Relaxed surfaces of La2Al2PtRu (Pmc21)

Miller indices refer to the conventional cell with roughly a = 4.3 Å, b = 8.2 Å, c = 7.2 Å. A slab's termination, or an adsorbate's site, needn't be the most stable one. Unless it was free, the lattice is the bulk crystal's, which may come from another functional.

A (011) slab with N added as an adsorbate (Al16La16NPt8Ru8), relaxed in RPBE with the first 30 atoms held:
49
Lattice="8.7172 0 0 0 11.0556 0 0 0 25.0249" pbc="T T F"
La 0 1.186 6.591
La 4.359 1.186 6.591
La 2.179 7.212 6.786
La 6.538 7.212 6.786
Ru 2.179 9.637 6.841
Ru 6.538 9.637 6.841
Al 0 4.447 7.483
Al 4.359 4.447 7.483
Ru 2.179 2.841 7.861
Ru 6.538 2.841 7.861
Al 0 9.256 8.079
Al 4.359 9.256 8.079
Al 2.179 0.243 8.823
Al 6.538 0.243 8.823
Pt 0 6.509 9.057
Pt 4.359 6.509 9.057
Al 2.179 4.962 9.508
Al 6.538 4.962 9.508
La 0 2.604 9.962
La 4.359 2.604 9.962
Pt 0 10.593 10.319
Pt 4.359 10.593 10.319
La 2.179 8.396 10.477
La 6.538 8.396 10.477
La 0 5.745 12.048
La 4.359 5.745 12.048
Ru 2.179 3.591 12.088
Ru 6.538 3.591 12.088
La 2.179 0.693 12.378
La 6.538 0.693 12.378
Al 4.372 9.174 12.952
Al 8.704 9.174 12.953
Ru 2.18 7.71 13.288
Ru 6.538 7.711 13.446
Al 4.362 2.893 13.458
Al 8.714 2.892 13.458
Al 2.18 5.096 14.31
Al 6.538 5.124 14.388
Pt 0.008 0.293 14.592
Pt 4.35 0.293 14.592
Al 6.538 9.836 14.844
Al 2.179 9.893 15.013
Pt 0.009 4.374 15.507
Pt 4.35 4.375 15.508
La 6.538 2.142 15.819
La 2.178 2.247 15.846
La 0.211 7.518 15.774
La 4.146 7.519 15.773
N 2.178 8.491 16.27

A (011) slab with N added as an adsorbate (Al16La16NPt8Ru8), relaxed in RPBE with the first 28 atoms held:
49
Lattice="8.7172 0 0 0 11.0556 0 0 0 25.0249" pbc="T T F"
La 2.179 2.137 6.674
La 6.538 2.137 6.674
Pt 0 4.387 6.955
Pt 4.359 4.387 6.955
La 0 7.424 7.078
La 4.359 7.424 7.078
Al 2.179 9.835 7.687
Al 6.538 9.835 7.687
Pt 0 0.292 7.941
Pt 4.359 0.292 7.941
Al 2.179 5.047 8.181
Al 6.538 5.047 8.181
Al 0 2.946 9.008
Al 4.359 2.946 9.008
Ru 2.179 7.721 9.215
Ru 6.538 7.721 9.215
Al 0 9.223 9.663
Al 4.359 9.223 9.663
La 2.179 0.693 10.146
La 6.538 0.693 10.146
Ru 2.179 3.591 10.437
Ru 6.538 3.591 10.437
La 0 5.745 10.477
La 4.359 5.745 10.477
La 2.179 8.396 12.048
La 6.538 8.396 12.048
Pt 0 10.593 12.205
Pt 4.359 10.593 12.205
La 4.359 2.645 12.482
La 0 2.71 12.586
Al 2.207 4.98 13.097
Al 6.511 4.98 13.097
Pt 0 6.44 13.42
Al 2.182 0.308 13.613
Al 6.535 0.308 13.613
Pt 4.359 6.483 13.617
Al 0 9.086 14.406
Al 4.359 9.08 14.542
Ru 2.181 2.856 14.64
Ru 6.536 2.856 14.64
Al 4.359 4.297 15.07
Al 0 4.291 15.334
Ru 2.12 9.809 15.533
Ru 6.597 9.809 15.533
La 4.359 1.004 15.9
La 2 6.894 15.937
La 6.717 6.894 15.937
La 0 0.822 15.958
N 0 5.89 16.308
